Relaxed structures: SrSn0.75Ti0.25O3/Sr0.5Ca0.5Zr0.5Hf0.5O3 on SrSn0.75Ti0.25O3(001)

Each layer is strained to the substrate's lattice, and an alloy is one ordered cell. In a superlattice, the layers' middles were held while the interfaces relaxed.

Bulk Sr0.5Ca0.5Zr0.5Hf0.5O3, strained in its (001) plane, started from a⁻a⁻c⁺ tilts (Sr0.5Ca0.5Zr0.5Hf0.5O3), relaxed in r2SCAN:
{"group": "P-1", "cell": {"a": 5.673, "b": 5.673, "c": 8.167, "alpha": 90.0, "beta": 90.01, "gamma": 90.0}, "sites": [["Ca", "2i", 0.4647, 0.0029, 0.7499], ["Hf", "1b", 0, 0, 0.5], ["Hf", "1e", 0.5, 0.5, 0], ["O", "2i", 0.0474, 0.9288, 0.7489], ["O", "2i", 0.1995, 0.2992, 0.5315], ["O", "2i", 0.2009, 0.301, 0.9682], ["O", "2i", 0.3004, 0.8024, 0.4468], ["O", "2i", 0.3021, 0.8, 0.0534], ["O", "2i", 0.4957, 0.4093, 0.2489], ["Sr", "2i", 0.0344, 0.5062, 0.25], ["Zr", "1a", 0, 0, 0], ["Zr", "1h", 0.5, 0.5, 0.5]]}

Bulk Sr0.5Ca0.5Zr0.5Hf0.5O3, strained in its (001) plane, started from a⁻a⁻c⁻ tilts (Sr0.5Ca0.5Zr0.5Hf0.5O3), relaxed in r2SCAN:
{"group": "P-1", "cell": {"a": 5.673, "b": 5.673, "c": 8.217, "alpha": 90.08, "beta": 90.15, "gamma": 90.0}, "sites": [["Ca", "2i", 0.0132, 0.5135, 0.7612], ["Hf", "1b", 0, 0, 0.5], ["Hf", "1e", 0.5, 0.5, 0], ["O", "2i", 0.0421, 0.9401, 0.7487], ["O", "2i", 0.1889, 0.3128, 0.0007], ["O", "2i", 0.1932, 0.6954, 0.4463], ["O", "2i", 0.3033, 0.8015, 0.0374], ["O", "2i", 0.3072, 0.1912, 0.4998], ["O", "2i", 0.4407, 0.5416, 0.7507], ["Sr", "2i", 0.4958, 0.9954, 0.7441], ["Zr", "1a", 0, 0, 0], ["Zr", "1h", 0.5, 0.5, 0.5]]}

A superlattice of the two layers (6 Ca, 5 Hf, 72 O, 10 Sn, 18 Sr, 3 Ti and 6 Zr atoms), relaxed in r2SCAN:
120
Lattice="5.673 0 0 0 5.673 0 0.0174 -0.1174 48.5539" pbc="T T T"
Zr 0.018 0.001 0.034
Sn 2.829 2.839 0.012
O 4.013 1.205 0.251
O 4.512 3.98 0.387
Ca 5.657 2.632 2.024
O 2.337 2.875 2.036
Sr 2.867 5.492 2.027
O 0.386 0.251 2.067
O 4.563 3.957 3.652
O 3.967 1.122 3.834
Hf 5.669 -0.003 4.096
Zr 2.842 2.84 4.083
O 1.699 4.541 4.346
O 1.12 1.704 4.511
Sr 2.8 0.198 6.126
O 3.351 2.812 6.133
Ca 0.018 3.035 6.121
O 5.265 5.402 6.122
O 1.134 1.715 7.731
O 1.707 4.534 7.908
Zr 5.673 0.001 8.167
Hf 2.836 2.838 8.167
O 3.965 1.141 8.427
O 4.538 3.96 8.603
O 0.403 0.271 10.218
Ca 5.656 2.637 10.21
O 2.321 2.862 10.2
Sr 2.871 5.479 10.209
O 4.551 3.97 11.816
O 3.975 1.133 11.993
Hf 5.672 0.002 12.251
Zr 2.836 2.838 12.251
O 1.697 4.543 12.509
O 1.12 1.706 12.686
Sr 2.801 0.197 14.293
O 3.35 2.814 14.302
Ca 0.016 3.039 14.292
O 5.268 5.406 14.284
O 1.135 1.716 15.896
O 1.705 4.537 16.076
Zr 5.671 0.006 16.334
Hf 2.835 2.84 16.335
O 3.963 1.144 16.591
O 4.536 3.964 16.778
O 0.401 0.28 18.387
Ca 5.65 2.647 18.397
O 2.321 2.865 18.37
Sr 2.872 5.483 18.378
O 4.549 3.984 20.008
O 3.974 1.147 20.156
Hf 5.676 0.015 20.413
Zr 2.823 2.841 20.418
O 1.711 4.571 20.656
O 1.1 1.737 20.846
O 5.29 5.443 22.448
Sr 2.799 0.178 22.482
O 3.32 2.803 22.471
Ca 0.012 3.046 22.503
O 1.154 1.666 24.107
O 1.623 4.454 24.208
Sn 5.654 -0.004 24.452
Sn 2.842 2.832 24.478
O 4.003 1.168 24.74
O 4.47 4.03 24.81
O 0.367 0.079 26.47
Sr 5.661 2.712 26.537
O 2.516 2.829 26.533
Sr 2.869 5.528 26.543
O 4.149 1.343 28.273
O 4.305 4.115 28.252
Sn 5.681 -0.029 28.474
Ti 2.835 2.799 28.485
O 1.38 1.496 28.722
O 1.532 4.269 28.69
Sr 2.822 0.067 30.441
O 3.137 2.772 30.433
Sr 0.012 2.9 30.437
O 5.344 5.573 30.479
O 1.193 1.607 32.246
O 1.656 4.442 32.263
Sn 5.679 -0.043 32.496
Sn 2.842 2.793 32.496
O 4.028 1.144 32.729
O 4.492 3.98 32.746
O 0.342 0.004 34.51
Sr 5.672 2.689 34.557
O 2.55 2.816 34.56
Sr 2.866 5.516 34.554
O 4.159 1.316 36.298
O 4.304 4.089 36.291
Sn 5.682 -0.062 36.511
Ti 2.845 2.775 36.511
O 1.387 1.461 36.73
O 1.531 4.233 36.723
Sr 2.825 0.033 38.467
O 3.14 2.734 38.462
Sr 0.018 2.861 38.464
O 5.348 5.546 38.511
O 1.2 1.569 40.269
O 1.662 4.406 40.292
Sn 5.685 -0.08 40.523
Sn 2.848 2.756 40.524
O 4.036 1.109 40.755
O 4.497 3.945 40.774
O 0.351 -0.021 42.536
Sr 5.68 2.648 42.577
O 2.55 2.774 42.584
Sr 2.87 5.482 42.575
O 4.164 1.282 44.326
O 4.309 4.051 44.287
Sn 5.684 -0.1 44.535
Ti 2.859 2.748 44.537
O 1.541 4.2 44.746
O 1.393 1.427 44.769
Sr 2.829 0.016 46.472
O 3.179 2.726 46.486
Sr 0.03 2.819 46.463
O 5.349 5.479 46.531
O 1.211 1.554 48.241
O 1.716 4.397 48.324
